Relaxed structures: Ia-3 AgSbF6(110) on F-43m CdTe(110)

1 cell of AgSbF6(110) on 2 of CdTe(110), with [1-11] along [1-1-2]; the film is strained by −3.7% and −3.7% in the plane and +3.7% along its normal. The learned potential PET-MAD placed the film on the substrate, for up to three pairs of terminations. DFT then relaxed up to 6 Å on each side of the interface, with the rest of the substrate held and the rest of the film rigid, and the same atoms of each slab alone.

The interface (12 Ag, 20 Cd, 72 F, 12 Sb and 20 Te atoms), relaxed in r2SCAN+rVV10:
136
Lattice="4.6152 6.5269 0 -4.6152 6.5269 0 0 0 57.6" pbc="T T F"
Te -0.002 5.041 7.085
Te -0.002 11.568 7.085
Cd -2.311 3.733 7.891
Cd 2.304 3.733 7.891
Cd -0.001 6.459 9.505
Cd -0.001 12.986 9.505
Te -2.31 8.105 9.633
Te 2.305 8.105 9.633
Cd -2.308 3.263 11.896
Cd 2.308 3.264 11.896
Te 0 4.895 11.896
Te 0 11.422 11.896
Cd 0 0 14.203
Cd 0 6.527 14.203
Te -2.308 8.159 14.203
Te 2.308 8.159 14.203
Cd -2.308 3.264 16.511
Cd 2.308 3.264 16.511
Te 0 4.895 16.511
Te 0 11.422 16.511
Cd 0 0 18.819
Cd 0 6.527 18.819
Te -2.308 8.159 18.819
Te 2.308 8.159 18.819
Cd -2.308 3.264 21.126
Cd 2.308 3.263 21.126
Te 0 4.895 21.126
Te 0 11.422 21.126
Cd 0 0 23.434
Cd 0 6.527 23.434
Te -2.308 8.159 23.434
Te 2.308 8.159 23.434
Te 0.009 4.823 25.672
Cd -2.274 9.785 25.737
Te 0.005 11.404 25.713
Cd 2.301 9.765 25.79
Cd 0.011 6.721 27.688
Cd -0.147 0.231 27.752
Te -2.352 8.157 27.995
Te 2.228 8.316 28.203
F 1.269 5.198 29.272
F -2.887 4.904 29.538
F 3.874 5.549 29.783
F -0.274 3.469 30.435
Ag -1.53 8.463 30.513
F -0.737 6.149 30.589
Ag 2.487 8.57 30.923
F -3.534 7.076 31.004
Sb 0.672 4.971 31.072
F 0.237 9.9 31.13
Sb 0.657 11.765 31.059
F 2.15 3.883 31.533
F 1.651 6.476 31.674
F -2.531 4.816 32.224
F -0.554 12.12 32.45
F -0.368 2.041 32.763
F 0.024 4.779 32.835
F -0.779 7.863 33.032
F 1.73 8.667 33.311
F -3.337 6.863 33.919
F 1.739 2.924 34.126
F -0.184 10.204 34.256
Ag 2.559 5.097 34.403
Sb 0.264 1.812 34.529
Ag -1.758 5.312 34.533
Sb 0.295 8.396 34.514
F 0.745 6.564 34.764
F 3.425 7.204 34.959
F -0.739 3.293 35.145
F -1.132 8.048 35.714
F 1.405 8.943 35.951
F -3.714 5.316 36.226
F 0.883 1.579 36.304
F 1.401 4.505 36.574
F -1.144 5.405 36.825
F -0.716 10.15 37.39
F 3.484 6.243 37.609
F 0.807 6.894 37.738
Sb 0.307 5.087 38.019
Ag 2.615 8.347 38.027
Ag -2.002 8.359 38.026
Sb 0.315 11.614 38.023
F -0.195 3.281 38.303
F 1.762 10.46 38.437
F -3.262 6.546 38.652
F 1.755 4.768 39.214
F -0.787 5.667 39.463
F -0.265 8.611 39.738
F -0.271 11.38 39.82
F -0.783 1.238 40.1
F -2.86 8.663 40.337
F 1.327 6.878 40.9
F 1.775 9.489 41.133
F -0.189 3.639 41.263
Sb 0.311 1.831 41.541
Ag -2.007 5.093 41.529
Ag 2.62 5.09 41.538
Sb 0.311 8.351 41.536
F -3.809 6.549 41.823
F -1.156 7.215 41.937
F -0.701 9.826 42.17
F 3.483 8.048 42.745
F 1.405 2.416 42.982
F 0.901 5.316 43.257
F 0.883 8.106 43.335
F 1.401 11.031 43.606
F 3.472 5.405 43.856
F -0.716 3.624 44.421
F -1.164 6.278 44.61
F -3.82 6.915 44.753
Sb 0.278 5.122 45.039
Sb 0.302 11.628 45.031
Ag 2.54 8.465 45.173
Ag -2.071 8.356 45.27
F -0.191 9.815 45.359
F 1.753 4.006 45.497
F 1.286 6.601 45.686
F -2.847 4.809 46.2
F 3.85 5.708 46.479
F -0.305 4.876 46.829
F -0.268 1.982 46.937
F -0.843 7.796 47.324
F 1.646 8.673 47.505
Ag 2.257 5.167 48.175
F -3.297 6.768 48.195
F 1.743 2.89 48.285
F -0.265 10.277 48.351
Ag -2.337 4.702 48.564
Sb 0.28 1.75 48.752
Sb 0.216 8.462 48.764
F 3.409 7.134 49.042
F 0.717 6.652 49.122
F -0.655 3.331 49.27
F -1.163 8.28 50.012
F 1.386 9.194 50.06
F 0.824 1.514 50.519

The strained slab of Ia-3 AgSbF6(110) alone (12 Ag, 72 F and 12 Sb atoms), relaxed in r2SCAN+rVV10:
96
Lattice="4.6152 6.5269 0 -4.6152 6.5269 0 0 0 34.56" pbc="T T F"
F 0.956 5.438 6.562
F 3.6 5.125 7.043
F 1.529 10.75 7.033
F -0.509 3.591 7.788
F -3.772 6.754 7.941
F -1.09 6.302 8.039
Sb 0.403 5.175 8.316
Sb 0.341 11.477 8.308
Ag 2.402 8.749 8.514
F -0.162 9.671 8.721
F 1.869 4.042 8.781
F 1.427 6.672 8.908
Ag -2.3 8.281 8.897
F -2.864 4.751 9.583
F 3.877 5.629 9.717
F -0.139 4.915 10.128
F -0.27 2.005 10.214
F -0.75 7.704 10.607
F 1.773 8.617 10.854
F -3.313 6.827 11.372
F 1.772 2.875 11.562
Ag 2.5 5.096 11.645
F -0.2 10.148 11.701
Ag -1.841 5.174 11.94
Sb 0.292 1.771 12.015
Sb 0.319 8.358 12.034
F 0.793 6.539 12.332
F 3.464 7.151 12.423
F -0.701 3.275 12.583
F -1.119 8.052 13.212
F 1.418 8.946 13.449
F -3.701 5.32 13.724
F 0.896 1.582 13.802
F 1.414 4.508 14.072
F -1.131 5.408 14.323
F -0.703 10.154 14.888
F 3.497 6.246 15.107
F 0.82 6.897 15.236
Sb 0.32 5.09 15.517
Ag -1.988 8.363 15.524
Ag 2.628 8.351 15.525
Sb 0.328 11.617 15.521
F -0.182 3.284 15.8
F 1.775 10.463 15.935
F -3.249 6.55 16.15
F 1.768 4.771 16.712
F -0.774 5.671 16.961
F -0.252 8.614 17.236
F -0.258 11.383 17.318
F -0.77 1.242 17.598
F -2.847 8.666 17.835
F 1.34 6.881 18.398
F 1.788 9.492 18.631
F -0.176 3.642 18.76
Sb 0.324 1.835 19.038
Ag -1.994 5.097 19.026
Ag 2.633 5.093 19.035
Sb 0.324 8.354 19.034
F -3.797 6.552 19.321
F -1.143 7.219 19.435
F -0.688 9.83 19.668
F 3.496 8.052 20.243
F 1.418 2.419 20.48
F 0.914 5.32 20.755
F 0.896 8.109 20.833
F 1.414 11.035 21.103
F 3.485 5.408 21.354
F -0.703 3.627 21.919
F -1.151 6.281 22.108
F -3.807 6.919 22.251
Sb 0.291 5.125 22.537
Sb 0.315 11.631 22.529
Ag 2.553 8.468 22.67
Ag -2.058 8.36 22.768
F -0.178 9.819 22.858
F 1.766 4.009 22.995
F 1.299 6.605 23.184
F -2.834 4.812 23.698
F 3.863 5.712 23.977
F -0.292 4.88 24.327
F -0.255 1.986 24.435
F -0.83 7.8 24.822
F 1.659 8.677 25.003
Ag 2.27 5.17 25.673
F -3.284 6.771 25.693
F 1.756 2.894 25.782
F -0.252 10.281 25.849
Ag -2.324 4.705 26.062
Sb 0.293 1.753 26.249
Sb 0.229 8.466 26.262
F 3.422 7.137 26.54
F 0.73 6.655 26.62
F -0.642 3.334 26.768
F -1.15 8.283 27.509
F 1.399 9.197 27.558
F 0.837 1.517 28.017
